Relaxed structures: Pbcn MgTe2O5(110) on P63/mmc InGaO3(0001)

1 cell of MgTe2O5(110) on 8 of InGaO3(0001), with [001] along [01-10]; the film is strained by +3.7% and −3.1% in the plane and +0.2% along its normal. The learned potential PET-MAD placed the film on the substrate, for up to three pairs of terminations. DFT then relaxed up to 6 Å on each side of the interface, with the rest of the substrate held and the rest of the film rigid, and the same atoms of each slab alone.

The strained slab of Pbcn MgTe2O5(110) alone (16 Mg, 80 O and 32 Te atoms), relaxed in r2SCAN+rVV10:
128
Lattice="-4.9823 -2.8765 0 6.643 -11.5061 0 0 0 38.4" pbc="T T F"
O 2.648 -7.951 7.2
O -0.824 -2.283 7.194
O 4.407 -10.275 7.297
O 0.315 -4.966 7.289
Mg 4.893 -12.119 7.753
Mg 1.666 -6.31 7.755
Te 4.192 -8.595 8.009
Te -1.033 -3.942 8.003
O 3.173 -12.645 8.564
O -2.003 -7.962 8.572
O 1.247 -7.033 9.58
O -0.927 -0.622 9.588
O 3.377 -9.05 9.721
O -0.229 -3.461 9.713
Te 1.329 -8.827 10.075
Te 0.593 -1.589 10.079
Te 3.309 -12.302 10.359
Te 2.62 -5.03 10.368
O 1.432 -11.724 10.565
O -1.95 -6.006 10.592
O -0.74 -8.696 10.922
O -3.458 -2.591 10.918
Te 5.263 -9.712 11.94
O 1.655 -8.615 11.894
O 0.249 -1.755 11.9
Te -0.587 -5.421 11.957
O -1.702 -4.156 12.748
O -0.276 -11.013 12.754
Mg -0.183 -8.926 12.889
Mg -3.523 -3.202 12.884
O 1.771 -12.963 13.059
O -0.959 -6.882 13.095
O 3.574 -10.478 13.35
O 0.832 -4.392 13.377
Mg 2.818 -8.441 13.573
Mg -0.519 -2.675 13.584
O 2.93 -6.332 13.726
O -2.347 -1.692 13.736
Te 3.147 -11.925 14.475
O 1.01 -8.772 14.504
Te 2.34 -4.74 14.489
O 0.708 -1.282 14.503
O 3.377 -8.799 15.592
O -0.515 -3.351 15.589
O 4.57 -11.391 15.838
O 1.209 -5.649 15.857
Te 5.081 -9.483 16.094
Te -0.757 -5.144 16.09
Te 1.254 -8.563 16.33
Te 0.399 -1.348 16.328
O 2.558 -13.821 16.592
O -0.71 -8.061 16.557
O 1.016 -10.357 16.831
O -2.876 -4.899 16.824
O 4.767 -9.543 17.92
Te 3.137 -6.092 17.927
O -0.508 -4.936 17.915
Te -2.651 -1.781 17.947
O 2.844 -12.014 18.688
O 2.549 -4.498 18.686
Mg 1.012 -11.029 18.839
Mg -2.315 -5.265 18.847
O -0.337 -9.312 19.037
O -3.067 -3.231 19.074
O 1.466 -6.827 19.328
O -1.275 -0.741 19.355
Mg 4.016 -10.53 19.562
Mg 0.71 -4.79 19.551
O 2.188 -9.548 19.714
O 0.822 -2.682 19.704
O 5.244 -9.138 20.481
Te 1.039 -8.275 20.453
O -1.098 -5.121 20.482
Te 0.233 -1.089 20.467
O 4.02 -11.206 21.567
O 1.27 -5.148 21.57
O 2.462 -7.74 21.816
O -0.899 -1.998 21.835
Te 3.778 -12.999 22.068
Te 2.973 -5.832 22.072
Te 4.935 -9.203 22.306
Te -0.854 -4.913 22.308
O -2.818 -4.41 22.535
O 0.45 -10.17 22.57
O 1.66 -12.755 22.802
O -1.091 -6.707 22.809
O 4.027 -12.791 23.893
Te 1.885 -9.636 23.925
O 2.66 -5.892 23.898
Te 1.029 -2.441 23.905
O 0.737 -8.363 24.666
O 0.441 -0.847 24.664
Mg 2.22 -13.12 24.825
Mg -1.095 -7.378 24.817
O -2.445 -5.662 25.015
O 1.468 -11.086 25.052
O 3.26 -8.597 25.334
O -0.641 -3.177 25.306
Mg 1.909 -6.88 25.54
Mg -1.397 -1.139 25.529
O 5.321 -10.554 25.641
O 0.089 -5.914 25.661
O 3.396 -12.953 26.498
Te 4.757 -8.974 26.461
O 3.12 -5.438 26.497
Te -1.026 -4.638 26.453
O 1.846 -7.478 27.49
O -0.848 -1.359 27.478
O 3.609 -9.849 27.839
O 0.332 -4.063 27.831
Te 1.715 -9.277 28.059
Te 0.773 -2.152 28.056
Te 3.71 -12.743 28.328
Te 2.787 -5.601 28.328
O 1.665 -12.501 28.68
O -1.379 -6.599 28.688
O -0.659 -9.448 28.805
O -2.859 -3.046 28.815
O 1.856 -8.917 29.859
O 0.39 -2.078 29.857
Te 0.863 -12.976 30.409
Te -0.578 -6.136 30.419
Mg 0.131 -9.46 30.65
Mg -3.256 -3.742 30.65
O 0.604 -11.294 31.127
O -1.916 -5.084 31.132
O 2.429 -13.603 31.214
O -0.818 -7.812 31.215
